Relaxed structures from a DFT study of CN on Se's site in free-standing monolayer 2H-MoSe2

They can include metastable forms and reference structures, such as a clean host or a free molecule. Learned potentials proposed many of the starting structures, and made any amorphous part.

A slab (CMo36NSe71, charge +2, net moment 1 μB), relaxed in r2SCAN+rVV10:
109
Lattice="19.822 0 0 -9.911 17.1663 0 0 0 19" pbc="T T F"
Se -0.009 1.901 7.843
Se 3.355 1.877 7.784
Se 6.631 1.9 7.823
Se 9.923 1.905 7.836
Se 13.217 1.904 7.847
Se 1.653 4.826 7.784
Se 4.977 4.78 7.815
Se 8.279 4.771 7.827
Se 11.576 4.775 7.849
Se 6.62 7.644 7.827
Se 9.929 7.639 7.846
Se 3.311 7.651 7.823
Se 1.641 10.491 7.846
Se 4.961 10.5 7.836
Se 8.273 10.497 7.849
Se 3.298 13.347 7.844
Se 6.606 13.354 7.848
Se -1.656 16.201 7.846
Se 1.646 16.208 7.844
Se 4.95 16.209 7.842
Se 16.522 1.913 7.876
Se -1.656 4.72 7.898
Se 14.88 4.773 7.869
Se -3.305 7.611 7.881
Se -0.011 7.628 7.861
Se 13.224 7.629 7.865
Se -4.958 10.489 7.876
Se -1.663 10.479 7.866
Se 11.568 10.497 7.866
Se -3.318 13.345 7.866
Se -0.009 13.345 7.853
Se -6.623 13.358 7.882
Se 9.922 13.36 7.869
Se -8.302 16.232 7.899
Se -4.962 16.203 7.861
Se 8.267 16.212 7.877
Mo 1.75 2.917 9.425
Mo 3.294 0.015 9.509
Mo 6.611 0.007 9.502
Mo 9.905 0.001 9.501
Mo 4.974 2.861 9.469
Mo 8.268 2.861 9.489
Mo 11.565 2.862 9.503
Mo 14.849 2.862 9.522
Mo -3.292 5.701 9.548
Mo 0.01 5.704 9.508
Mo 3.314 5.736 9.469
Mo 6.625 5.731 9.479
Mo 9.915 5.727 9.5
Mo 13.221 5.719 9.523
Mo -1.653 8.573 9.53
Mo 1.661 8.581 9.502
Mo 4.962 8.589 9.489
Mo 8.266 8.583 9.5
Mo 11.57 8.586 9.521
Mo 14.865 8.578 9.535
Mo -3.304 11.443 9.531
Mo -0.007 11.439 9.515
Mo 3.302 11.437 9.501
Mo 6.61 11.444 9.503
Mo 13.21 11.444 9.535
Mo 9.913 11.45 9.523
Mo -8.271 14.324 9.548
Mo -4.964 14.308 9.53
Mo -1.659 14.299 9.515
Mo 1.649 14.302 9.505
Mo 4.947 14.305 9.505
Mo 8.253 14.288 9.523
Mo 3.3 17.158 9.505
Mo 6.591 17.155 9.516
Mo 19.773 0.031 9.568
Mo 18.173 2.802 9.567
C 0.399 2.138 10.635
Se 3.335 1.93 11.141
Se 6.614 1.921 11.149
Se 1.688 4.782 11.141
Se 4.971 4.776 11.127
Se 8.261 4.769 11.15
Se 3.32 7.627 11.149
Se 6.61 7.628 11.15
N -0.518 1.61 11.216
Se 9.909 1.91 11.158
Se 13.195 1.896 11.171
Se 16.46 1.891 11.181
Se -1.625 4.732 11.197
Se 11.555 4.766 11.168
Se 14.859 4.761 11.195
Se -3.301 7.621 11.196
Se 0.016 7.618 11.169
Se 9.911 7.628 11.168
Se 13.211 7.623 11.188
Se -4.955 10.49 11.193
Se -1.648 10.485 11.186
Se 1.654 10.484 11.165
Se 4.958 10.486 11.158
Se 8.255 10.483 11.168
Se 11.556 10.489 11.188
Se 3.298 13.342 11.163
Se 6.589 13.339 11.171
Se 9.902 13.348 11.195
Se -6.612 13.356 11.196
Se -3.306 13.356 11.187
Se 0 13.351 11.171
Se -4.956 16.231 11.17
Se -1.655 16.216 11.165
Se 1.642 16.21 11.163
Se 4.939 16.202 11.174
Se 8.217 16.169 11.182
Se -8.277 16.253 11.198

A slab (CMo36NSe71, charge +1), relaxed in r2SCAN+rVV10:
109
Lattice="19.822 0 0 -9.911 17.1663 0 0 0 19" pbc="T T F"
Se -0.01 1.9 7.842
Se 3.355 1.88 7.784
Se 6.633 1.901 7.822
Se 9.921 1.905 7.833
Se 13.216 1.907 7.843
Se 1.655 4.825 7.784
Se 4.976 4.779 7.811
Se 8.279 4.774 7.824
Se 11.577 4.774 7.844
Se 6.623 7.642 7.825
Se 9.927 7.637 7.842
Se 3.312 7.653 7.822
Se 1.643 10.49 7.843
Se 4.959 10.499 7.833
Se 8.272 10.499 7.844
Se -0.011 13.344 7.849
Se 3.298 13.348 7.84
Se 6.608 13.352 7.843
Se -1.656 16.204 7.843
Se 1.647 16.207 7.84
Se 4.948 16.207 7.84
Se 16.524 1.912 7.871
Se -1.655 4.722 7.896
Se 14.878 4.772 7.866
Se -3.303 7.61 7.876
Se -0.013 7.627 7.856
Se 13.223 7.632 7.861
Se -4.96 10.487 7.871
Se -1.663 10.481 7.863
Se 11.57 10.496 7.862
Se -3.317 13.345 7.863
Se -6.623 13.36 7.877
Se 9.921 13.358 7.866
Se -8.3 16.232 7.897
Se -4.963 16.201 7.856
Se 8.268 16.214 7.872
Mo 1.746 2.914 9.424
Mo 3.297 0.017 9.505
Mo 6.608 0.005 9.497
Mo 9.908 0 9.496
Mo 4.976 2.863 9.466
Mo 8.269 2.866 9.484
Mo 11.563 2.862 9.497
Mo 14.852 2.859 9.516
Mo 0.012 5.705 9.504
Mo 3.317 5.737 9.466
Mo 6.621 5.729 9.475
Mo 9.919 5.726 9.495
Mo 13.219 5.722 9.517
Mo 16.527 5.702 9.542
Mo -1.653 8.574 9.525
Mo 1.657 8.58 9.497
Mo 4.965 8.588 9.484
Mo 8.267 8.587 9.495
Mo 11.567 8.585 9.515
Mo 14.868 8.576 9.529
Mo -3.308 11.441 9.525
Mo -0.003 11.438 9.51
Mo 3.303 11.44 9.496
Mo 6.609 11.442 9.498
Mo 9.914 11.447 9.517
Mo 13.21 11.447 9.529
Mo -4.964 14.307 9.525
Mo -1.658 14.304 9.51
Mo 1.646 14.301 9.499
Mo 4.95 14.301 9.499
Mo 8.252 14.292 9.517
Mo 11.551 14.321 9.543
Mo 3.298 17.162 9.499
Mo 6.591 17.156 9.51
Mo 19.773 0.029 9.565
Mo 18.171 2.803 9.563
C 0.396 2.136 10.634
Se 3.336 1.932 11.136
Se 6.617 1.92 11.142
Se 1.69 4.783 11.136
Se 4.971 4.776 11.123
Se 8.262 4.773 11.143
Se 3.32 7.63 11.142
Se 6.613 7.628 11.143
N -0.521 1.608 11.216
Se 9.908 1.909 11.151
Se 13.195 1.899 11.163
Se 16.46 1.889 11.175
Se -1.626 4.735 11.19
Se 11.557 4.766 11.161
Se 14.856 4.76 11.186
Se -3.3 7.621 11.189
Se 0.014 7.618 11.164
Se 9.909 7.627 11.16
Se 13.211 7.626 11.18
Se -4.957 10.488 11.185
Se -1.648 10.487 11.178
Se 1.657 10.484 11.159
Se 4.957 10.485 11.151
Se 8.255 10.485 11.162
Se 11.559 10.487 11.18
Se -0.001 13.35 11.164
Se 3.298 13.345 11.156
Se 6.591 13.337 11.163
Se 9.9 13.345 11.187
Se -6.612 13.357 11.19
Se -3.304 13.355 11.178
Se -4.957 16.229 11.165
Se -1.654 16.218 11.159
Se 1.644 16.209 11.156
Se 4.937 16.201 11.165
Se 8.215 16.17 11.176
Se -8.274 16.25 11.191

A slab (CMo36NSe71, net moment 1 μB), relaxed in r2SCAN+rVV10:
109
Lattice="19.822 0 0 -9.911 17.1663 0 0 0 19" pbc="T T F"
Se -0.018 1.918 7.558
Se 3.322 1.899 7.603
Se 6.615 1.907 7.648
Se 1.644 4.776 7.628
Se 4.954 4.771 7.649
Se -6.604 13.345 7.649
Se 9.907 13.352 7.65
Se -8.245 16.201 7.603
Se -4.94 16.203 7.635
Se 8.249 16.215 7.628
Se 9.915 1.908 7.665
Se 13.219 1.909 7.671
Se 16.539 1.926 7.687
Se -1.657 4.741 7.688
Se 8.26 4.77 7.663
Se 11.564 4.77 7.671
Se 14.868 4.768 7.671
Se -3.303 7.625 7.672
Se -0.002 7.628 7.662
Se 3.303 7.627 7.663
Se 6.606 7.631 7.665
Se 9.91 7.63 7.668
Se 13.214 7.628 7.671
Se -4.954 10.486 7.665
Se -1.649 10.486 7.667
Se 1.655 10.488 7.667
Se 4.957 10.49 7.668
Se 8.257 10.491 7.665
Se 11.562 10.489 7.663
Se -3.296 13.345 7.657
Se 0.006 13.348 7.665
Se 3.307 13.35 7.667
Se 6.609 13.353 7.663
Se -1.642 16.209 7.657
Se 1.657 16.212 7.667
Se 4.955 16.214 7.662
Mo 0.016 0.029 9.23
Mo 1.635 2.832 9.23
Mo 3.304 0 9.271
Mo 6.608 -0.002 9.304
Mo 9.913 0 9.32
Mo 13.22 -0.001 9.324
Mo 16.526 0.003 9.314
Mo 4.946 2.856 9.292
Mo 8.256 2.86 9.316
Mo 11.564 2.862 9.326
Mo 14.868 2.864 9.33
Mo 0.002 5.713 9.314
Mo 3.291 5.706 9.306
Mo 6.602 5.72 9.316
Mo 9.909 5.723 9.325
Mo 13.216 5.721 9.33
Mo 16.516 5.719 9.331
Mo -4.956 8.582 9.326
Mo -1.649 8.579 9.325
Mo 1.652 8.577 9.321
Mo 4.953 8.579 9.323
Mo 8.257 8.584 9.324
Mo 11.561 8.585 9.325
Mo -6.608 11.447 9.317
Mo -3.302 11.442 9.321
Mo 0.003 11.441 9.323
Mo 3.306 11.443 9.325
Mo 6.61 11.448 9.323
Mo 9.91 11.45 9.316
Mo -8.259 14.316 9.293
Mo -4.954 14.305 9.304
Mo -1.649 14.304 9.317
Mo 1.655 14.304 9.323
Mo 4.961 14.308 9.321
Mo 8.267 14.324 9.306
Mo -1.601 2.831 9.358
C 0.138 1.833 10.468
Se 3.261 1.902 10.927
Se 1.633 4.704 10.946
Se -4.97 16.221 10.95
Se -8.277 16.253 10.928
Se 8.305 16.262 10.946
Se 6.591 1.905 10.961
Se 9.905 1.907 10.978
Se 13.213 1.905 10.984
Se 16.515 1.894 10.974
Se -1.641 4.777 10.974
Se 4.943 4.753 10.962
Se 8.251 4.765 10.976
Se 11.559 4.769 10.984
Se 14.867 4.768 10.994
Se -3.302 7.632 10.984
Se 0.005 7.618 10.978
Se 3.298 7.607 10.973
Se 6.604 7.624 10.979
Se 9.908 7.631 10.982
Se 13.212 7.632 10.984
Se -4.958 10.496 10.978
Se -1.651 10.489 10.98
Se 1.654 10.485 10.98
Se 4.958 10.489 10.981
Se 8.262 10.497 10.979
Se 11.561 10.499 10.976
Se -6.614 13.368 10.962
Se -3.307 13.356 10.971
Se 0 13.351 10.978
Se 3.309 13.352 10.98
Se 6.623 13.367 10.973
Se 9.917 13.371 10.962
Se -1.657 16.214 10.971
Se 1.653 16.212 10.98
Se 4.967 16.213 10.978
N -0.506 2.197 11.442

A slab (CMo36NSe71, net moment 1 μB), relaxed in r2SCAN+rVV10:
109
Lattice="19.822 0 0 -9.911 17.1663 0 0 0 19" pbc="T T F"
Se 3.34 1.876 7.726
Se 0.001 1.952 7.696
Se 1.652 4.84 7.72
Se 4.969 4.777 7.75
Se 6.623 1.898 7.768
Se 9.922 1.903 7.78
Se 13.229 1.905 7.793
Se 16.544 1.905 7.816
Se -1.659 4.729 7.838
Se 8.277 4.769 7.771
Se 11.58 4.77 7.792
Se 14.883 4.771 7.81
Se -3.303 7.617 7.82
Se -0.015 7.64 7.791
Se 6.619 7.639 7.769
Se 9.927 7.633 7.79
Se 13.226 7.628 7.81
Se 3.308 7.658 7.762
Se -4.958 10.488 7.818
Se -1.663 10.488 7.807
Se 1.643 10.497 7.784
Se 4.957 10.499 7.774
Se 8.268 10.492 7.79
Se 11.575 10.489 7.81
Se -3.318 13.347 7.811
Se -0.01 13.349 7.793
Se 6.604 13.349 7.774
Se 9.924 13.339 7.805
Se -6.619 13.354 7.818
Se 3.3 13.353 7.785
Se -4.975 16.199 7.798
Se -1.658 16.205 7.788
Se 1.652 16.21 7.786
Se 4.963 16.21 7.784
Se 8.307 16.232 7.845
Se -8.336 16.221 7.865
Mo 1.702 2.919 9.348
Mo 3.289 0.012 9.445
Mo 6.6 0.001 9.44
Mo 9.909 0 9.441
Mo 4.961 2.866 9.405
Mo 8.265 2.861 9.429
Mo 11.568 2.858 9.444
Mo 0.011 5.724 9.438
Mo 3.314 5.741 9.403
Mo 6.615 5.725 9.417
Mo 9.918 5.721 9.441
Mo 1.654 8.586 9.436
Mo 4.961 8.589 9.425
Mo 8.263 8.58 9.439
Mo 3.302 11.442 9.437
Mo 6.602 11.445 9.439
Mo 1.647 14.303 9.444
Mo 4.957 14.302 9.442
Mo 3.308 17.158 9.445
Mo -0.031 0.187 9.514
Mo -1.6 2.798 9.493
Mo 14.869 2.863 9.461
Mo -3.297 5.712 9.485
Mo 13.224 5.718 9.463
Mo -4.951 8.578 9.475
Mo -1.651 8.58 9.466
Mo 11.569 8.578 9.461
Mo -6.604 11.447 9.477
Mo -3.306 11.442 9.471
Mo -0.003 11.444 9.453
Mo 9.914 11.434 9.461
Mo 8.253 14.246 9.452
Mo -4.967 14.307 9.471
Mo -1.656 14.305 9.454
Mo 11.551 14.273 9.49
Mo 6.598 17.156 9.457
C 0.354 2.152 10.582
Se 3.302 1.936 11.062
Se 6.601 1.919 11.08
Se 9.908 1.908 11.095
Se 13.21 1.898 11.105
Se 16.489 1.887 11.114
Se -1.618 4.739 11.12
Se 1.68 4.782 11.064
Se 4.96 4.773 11.063
Se 8.256 4.768 11.085
Se 11.56 4.762 11.106
Se 14.866 4.759 11.132
Se -3.295 7.626 11.133
Se 0.014 7.625 11.105
Se 3.315 7.631 11.08
Se 6.607 7.624 11.084
Se 9.907 7.623 11.104
Se 13.214 7.623 11.125
Se -4.954 10.488 11.132
Se -1.646 10.491 11.121
Se 1.657 10.488 11.1
Se 4.955 10.486 11.092
Se 8.249 10.48 11.102
Se 11.561 10.481 11.124
Se 3.302 13.347 11.096
Se 6.592 13.337 11.112
Se 9.898 13.329 11.133
Se -6.606 13.353 11.144
Se -3.304 13.358 11.121
Se 0 13.353 11.108
Se -4.971 16.231 11.107
Se -1.658 16.22 11.101
Se 1.649 16.21 11.099
Se 4.952 16.201 11.11
Se 8.255 16.172 11.096
Se -8.298 16.255 11.12
N -0.498 1.67 11.304

A slab (CMo36NSe71, net moment 1 μB), relaxed in r2SCAN+rVV10:
109
Lattice="19.822 0 0 -9.911 17.1663 0 0 0 19" pbc="T T F"
Se 9.906 1.898 7.843
Se 13.183 1.896 7.83
Se 16.447 1.878 7.769
Se 11.538 4.773 7.836
Se 14.836 4.779 7.825
Se -1.673 4.852 7.789
Se 13.195 7.646 7.837
Se -3.318 7.667 7.836
Se -4.961 10.506 7.847
Se 0.011 1.94 7.874
Se 3.356 1.881 7.85
Se 6.625 1.898 7.859
Se 1.625 4.703 7.929
Se 4.941 4.76 7.88
Se 8.244 4.769 7.856
Se 0.007 7.641 7.861
Se 3.296 7.598 7.887
Se 6.594 7.627 7.875
Se 9.892 7.639 7.855
Se -1.642 10.496 7.854
Se 1.665 10.481 7.876
Se 4.96 10.485 7.883
Se 8.251 10.499 7.873
Se 11.548 10.504 7.858
Se -3.289 13.347 7.852
Se 0.017 13.343 7.86
Se 3.32 13.345 7.873
Se -6.605 13.357 7.858
Se 6.627 13.366 7.887
Se 9.905 13.368 7.88
Se -8.254 16.223 7.889
Se -4.929 16.196 7.854
Se -1.636 16.201 7.851
Se 1.66 16.2 7.853
Se 4.967 16.204 7.869
Se 8.31 16.25 7.905
Mo 17.992 2.949 9.426
Mo 13.213 0.003 9.507
Mo 16.528 0.029 9.512
Mo 4.985 2.839 9.531
Mo 14.836 2.85 9.474
Mo 8.272 2.856 9.51
Mo 11.551 2.861 9.495
Mo -0.062 5.741 9.515
Mo 6.601 5.714 9.528
Mo 9.899 5.725 9.506
Mo 13.192 5.732 9.485
Mo 16.49 5.751 9.477
Mo -1.654 8.593 9.509
Mo 1.649 8.572 9.534
Mo 4.949 8.574 9.538
Mo 8.251 8.587 9.525
Mo 11.551 8.59 9.506
Mo 14.85 8.597 9.496
Mo -6.61 11.449 9.511
Mo -3.299 11.444 9.509
Mo 0.006 11.441 9.521
Mo 3.31 11.443 9.535
Mo 6.612 11.45 9.538
Mo 9.906 11.453 9.528
Mo -8.246 14.301 9.53
Mo -4.937 14.294 9.513
Mo -1.638 14.298 9.512
Mo 1.663 14.301 9.52
Mo 4.965 14.308 9.534
Mo -6.561 17.15 9.527
Mo -3.28 17.152 9.514
Mo 0.011 17.161 9.508
Mo 0.057 0.037 9.569
Mo 1.77 2.73 9.573
Mo 3.295 5.693 9.55
Mo 8.273 14.333 9.552
C -0.39 2.215 10.579
Se 14.84 4.774 11.128
N 0.511 1.646 11.151
Se 3.418 1.852 11.231
Se 6.647 1.892 11.176
Se 9.921 1.904 11.164
Se 13.201 1.916 11.153
Se 16.471 1.93 11.159
Se 1.61 4.711 11.169
Se -1.712 4.804 11.15
Se 4.96 4.751 11.193
Se 8.264 4.763 11.172
Se 11.557 4.772 11.152
Se -3.327 7.642 11.151
Se -0.018 7.632 11.183
Se 3.294 7.609 11.196
Se 6.606 7.622 11.187
Se 9.909 7.629 11.169
Se 13.205 7.63 11.153
Se -4.958 10.492 11.162
Se -1.654 10.49 11.172
Se 1.652 10.486 11.186
Se 4.957 10.486 11.193
Se 8.261 10.49 11.189
Se 11.564 10.491 11.172
Se -6.589 13.343 11.176
Se -3.288 13.342 11.17
Se 0.009 13.348 11.176
Se 3.309 13.354 11.188
Se 6.615 13.364 11.197
Se 9.922 13.356 11.194
Se -8.21 16.184 11.187
Se -4.917 16.187 11.179
Se -1.63 16.203 11.171
Se 1.66 16.214 11.17
Se 4.962 16.231 11.169
Se 8.284 16.269 11.197

A slab (CMo36NSe71, charge +1), relaxed in HSE06:
109
Lattice="19.6876 0 0 -9.8438 17.05 0 0 0 19" pbc="T T F"
Se -0.013 1.887 7.847
Se 3.331 1.867 7.783
Se 6.587 1.887 7.82
Se 9.853 1.892 7.83
Se 13.126 1.894 7.841
Se 4.94 4.746 7.81
Se 8.222 4.741 7.822
Se 11.498 4.741 7.842
Se 1.642 4.792 7.783
Se 3.287 7.601 7.82
Se 6.577 7.591 7.822
Se 9.858 7.586 7.84
Se 1.632 10.419 7.84
Se 4.925 10.428 7.83
Se 8.215 10.428 7.842
Se -0.011 13.254 7.846
Se 3.275 13.259 7.838
Se 6.563 13.262 7.842
Se -1.645 16.094 7.84
Se 1.636 16.098 7.837
Se 4.916 16.099 7.839
Se 16.414 1.9 7.872
Se -1.646 4.689 7.895
Se 14.777 4.74 7.863
Se -3.282 7.56 7.874
Se -0.013 7.575 7.854
Se 13.133 7.58 7.859
Se -4.927 10.416 7.869
Se -1.652 10.411 7.86
Se 11.49 10.425 7.859
Se -6.578 13.269 7.874
Se -3.294 13.255 7.86
Se 9.853 13.268 7.863
Se -8.246 16.121 7.895
Se -4.931 16.092 7.854
Se 8.213 16.106 7.872
Mo 1.73 2.893 9.417
Mo 3.272 0.017 9.496
Mo 6.563 0.004 9.487
Mo 9.84 0 9.486
Mo 4.941 2.842 9.457
Mo 8.212 2.846 9.475
Mo 11.484 2.842 9.488
Mo 14.752 2.84 9.508
Mo 0.011 5.666 9.496
Mo 3.292 5.699 9.457
Mo 6.575 5.69 9.465
Mo 9.85 5.687 9.485
Mo 13.129 5.683 9.507
Mo 16.414 5.665 9.533
Mo -1.643 8.516 9.515
Mo 1.645 8.522 9.487
Mo 4.93 8.53 9.475
Mo 8.21 8.529 9.485
Mo 11.488 8.527 9.505
Mo 14.766 8.519 9.519
Mo -3.285 11.364 9.515
Mo -0.004 11.361 9.5
Mo 3.279 11.363 9.486
Mo 6.563 11.366 9.488
Mo 9.846 11.369 9.507
Mo 13.12 11.37 9.519
Mo -4.93 14.21 9.515
Mo -1.647 14.207 9.5
Mo 1.635 14.205 9.49
Mo 4.916 14.205 9.491
Mo 8.195 14.197 9.508
Mo 11.473 14.224 9.533
Mo 3.275 17.046 9.491
Mo 6.547 17.041 9.504
Mo 19.64 0.027 9.559
Mo 18.047 2.786 9.559
C 0.388 2.118 10.632
Se 3.313 1.919 11.12
Se 6.571 1.907 11.126
Se 9.84 1.896 11.134
Se 13.104 1.886 11.147
Se 4.936 4.744 11.106
Se 8.204 4.74 11.126
Se 11.478 4.734 11.144
Se 1.678 4.75 11.12
Se 0.013 7.568 11.148
Se 3.297 7.579 11.126
Se 6.567 7.576 11.126
Se 9.84 7.575 11.143
Se 1.645 10.414 11.142
Se 4.922 10.415 11.134
Se 8.198 10.414 11.144
Se 6.546 13.247 11.147
Se -0.002 13.26 11.147
Se 3.275 13.255 11.139
Se -4.923 16.118 11.148
Se -1.643 16.108 11.142
Se 1.632 16.1 11.139
Se 4.903 16.091 11.149
N -0.521 1.594 11.217
Se 16.347 1.877 11.162
Se -1.618 4.709 11.175
Se 14.754 4.729 11.17
Se -3.279 7.572 11.172
Se 13.12 7.575 11.163
Se -4.924 10.418 11.168
Se -1.638 10.417 11.161
Se 11.479 10.416 11.163
Se -6.566 13.266 11.172
Se -3.282 13.264 11.161
Se 9.832 13.254 11.17
Se -8.214 16.135 11.175
Se 8.158 16.06 11.162

A slab (CMo36NSe71, net moment 1 μB), relaxed in HSE06:
109
Lattice="19.6876 0 0 -9.8438 17.05 0 0 0 19" pbc="T T F"
Se -0.02 1.906 7.566
Se 3.298 1.885 7.605
Se 6.569 1.894 7.646
Se 1.633 4.742 7.628
Se 4.92 4.738 7.647
Se -6.559 13.256 7.646
Se 9.841 13.262 7.647
Se -8.188 16.093 7.605
Se -4.906 16.093 7.634
Se 8.194 16.106 7.628
Se 9.847 1.895 7.66
Se 13.129 1.896 7.666
Se 16.427 1.913 7.685
Se -1.646 4.709 7.686
Se 8.203 4.737 7.658
Se 11.485 4.738 7.665
Se 14.767 4.735 7.666
Se -3.281 7.573 7.667
Se -0.001 7.577 7.658
Se 3.281 7.575 7.658
Se 6.561 7.579 7.66
Se 9.842 7.579 7.662
Se 13.124 7.576 7.665
Se -4.921 10.416 7.66
Se -1.638 10.415 7.662
Se 1.644 10.417 7.662
Se 4.923 10.418 7.663
Se 8.201 10.42 7.66
Se 11.483 10.418 7.658
Se -3.274 13.254 7.653
Se 0.006 13.258 7.66
Se 3.285 13.259 7.662
Se 6.564 13.263 7.659
Se -1.632 16.1 7.653
Se 1.646 16.102 7.662
Se 4.922 16.104 7.658
Mo 0.015 0.028 9.226
Mo 1.624 2.814 9.227
Mo 3.284 -0.002 9.264
Mo 9.846 -0.001 9.308
Mo 13.13 -0.001 9.313
Mo 16.411 0.003 9.306
Mo 4.914 2.837 9.284
Mo 8.2 2.841 9.305
Mo 11.484 2.842 9.313
Mo 14.767 2.846 9.319
Mo 0 5.677 9.306
Mo 3.27 5.668 9.296
Mo 6.558 5.681 9.305
Mo 9.842 5.684 9.312
Mo 13.126 5.683 9.317
Mo 16.403 5.68 9.32
Mo -4.922 8.524 9.314
Mo -1.638 8.521 9.313
Mo 1.641 8.52 9.309
Mo 4.92 8.521 9.311
Mo 8.202 8.526 9.311
Mo 11.483 8.527 9.312
Mo -6.563 11.369 9.305
Mo -3.28 11.365 9.309
Mo 0.003 11.364 9.311
Mo 3.284 11.365 9.312
Mo 6.565 11.37 9.311
Mo 9.843 11.372 9.305
Mo -8.203 14.218 9.284
Mo -4.92 14.208 9.294
Mo -1.638 14.206 9.306
Mo 1.644 14.207 9.311
Mo 4.926 14.211 9.309
Mo 8.211 14.226 9.296
Mo -3.28 17.048 9.294
Mo -1.595 2.815 9.351
C 0.131 1.822 10.471
Se 3.243 1.889 10.914
Se 6.547 1.892 10.944
Se 1.623 4.676 10.931
Se 4.91 4.722 10.945
Se -6.568 13.276 10.945
Se 9.85 13.278 10.945
Se -8.218 16.139 10.914
Se -4.933 16.109 10.935
Se 8.246 16.148 10.931
Se 9.838 1.894 10.959
Se 13.123 1.892 10.965
Se 16.399 1.88 10.958
Se -1.632 4.75 10.958
Se 8.196 4.733 10.957
Se 11.48 4.736 10.964
Se 14.764 4.737 10.975
Se -3.281 7.581 10.965
Se 0.005 7.57 10.961
Se 3.277 7.558 10.955
Se 6.559 7.573 10.959
Se 9.841 7.579 10.962
Se 13.123 7.581 10.964
Se -4.924 10.424 10.959
Se -1.639 10.419 10.961
Se 1.643 10.415 10.961
Se 4.925 10.418 10.961
Se 8.206 10.425 10.959
Se 11.483 10.427 10.957
Se -3.284 13.264 10.953
Se 0.001 13.261 10.959
Se 3.287 13.261 10.96
Se 6.577 13.275 10.955
Se -1.645 16.103 10.953
Se 1.642 16.102 10.961
Se 4.931 16.102 10.961
N -0.515 2.189 11.434

A slab (CMo36NSe71, charge -1, net moment 2 μB), relaxed in r2SCAN+rVV10:
109
Lattice="19.822 0 0 -9.911 17.1663 0 0 0 19" pbc="T T F"
Se 0.001 1.907 7.387
Se 3.312 1.901 7.486
Se 6.609 1.905 7.531
Se 9.912 1.906 7.542
Se 13.215 1.905 7.531
Se 16.511 1.901 7.486
Se -1.65 4.778 7.486
Se 1.651 4.778 7.486
Se 4.955 4.767 7.523
Se 8.26 4.767 7.541
Se 11.564 4.767 7.541
Se 14.869 4.767 7.523
Se -3.302 7.631 7.531
Se 0.001 7.639 7.52
Se 3.303 7.631 7.531
Se 6.607 7.63 7.541
Se 9.912 7.629 7.544
Se 13.217 7.63 7.541
Se -4.954 10.491 7.542
Se -1.651 10.493 7.538
Se 1.653 10.493 7.538
Se 4.955 10.491 7.542
Se 8.259 10.491 7.541
Se 11.565 10.491 7.541
Se -3.3 13.35 7.538
Se 3.302 13.35 7.538
Se -6.605 13.351 7.531
Se 0.001 13.351 7.541
Se 6.606 13.351 7.531
Se 9.912 13.353 7.523
Se -8.25 16.209 7.486
Se -4.947 16.207 7.52
Se -1.648 16.21 7.538
Se 1.65 16.21 7.538
Se 4.948 16.207 7.52
Se 8.251 16.208 7.486
Mo 0 0.044 9.096
Mo -1.613 2.839 9.096
Mo 1.614 2.839 9.096
Mo 3.299 0.003 9.157
Mo 16.524 0.003 9.157
Mo 4.939 2.857 9.171
Mo 8.255 2.858 9.195
Mo 11.568 2.858 9.195
Mo 14.884 2.857 9.171
Mo -3.291 5.709 9.171
Mo 0.001 5.716 9.157
Mo 3.292 5.709 9.171
Mo 6.602 5.718 9.191
Mo 9.912 5.72 9.199
Mo 13.222 5.718 9.191
Mo -4.95 8.58 9.195
Mo -1.648 8.581 9.187
Mo 1.649 8.581 9.187
Mo 4.952 8.58 9.195
Mo 8.258 8.584 9.199
Mo 11.565 8.584 9.199
Mo -6.607 11.449 9.195
Mo -3.302 11.444 9.197
Mo 0.001 11.444 9.197
Mo 3.303 11.444 9.197
Mo 6.608 11.449 9.195
Mo 9.912 11.451 9.191
Mo -8.263 14.322 9.171
Mo -4.955 14.309 9.187
Mo -1.651 14.305 9.197
Mo 1.653 14.305 9.197
Mo 4.956 14.309 9.187
Mo 8.265 14.322 9.171
Mo -3.306 17.164 9.187
Mo 0.001 17.165 9.197
Mo 3.308 17.164 9.187
C 0.001 1.907 10.395
Se 3.239 1.911 10.803
Se 6.584 1.907 10.841
Se 13.239 1.907 10.841
Se 16.584 1.911 10.803
Se -1.622 4.71 10.803
Se 1.623 4.709 10.803
Se 4.934 4.755 10.835
Se 14.889 4.755 10.835
Se -3.291 7.608 10.841
Se 0.001 7.606 10.834
Se 3.293 7.608 10.841
Se -6.619 13.372 10.841
Se 6.62 13.372 10.841
Se 9.912 13.376 10.835
Se -4.975 16.224 10.834
Se 4.976 16.224 10.835
Se -8.295 16.267 10.803
Se 8.296 16.267 10.803
Se 9.912 1.907 10.852
Se 8.252 4.765 10.851
Se 11.571 4.765 10.851
Se 6.602 7.624 10.851
Se 9.912 7.629 10.855
Se 13.222 7.624 10.851
Se -4.955 10.49 10.852
Se -1.65 10.483 10.851
Se 1.652 10.483 10.851
Se 4.956 10.49 10.852
Se 8.261 10.498 10.851
Se 11.563 10.498 10.851
Se -3.308 13.355 10.851
Se 0.001 13.351 10.854
Se 3.31 13.355 10.851
Se -1.657 16.215 10.851
Se 1.659 16.215 10.851
N -0.001 1.908 11.613
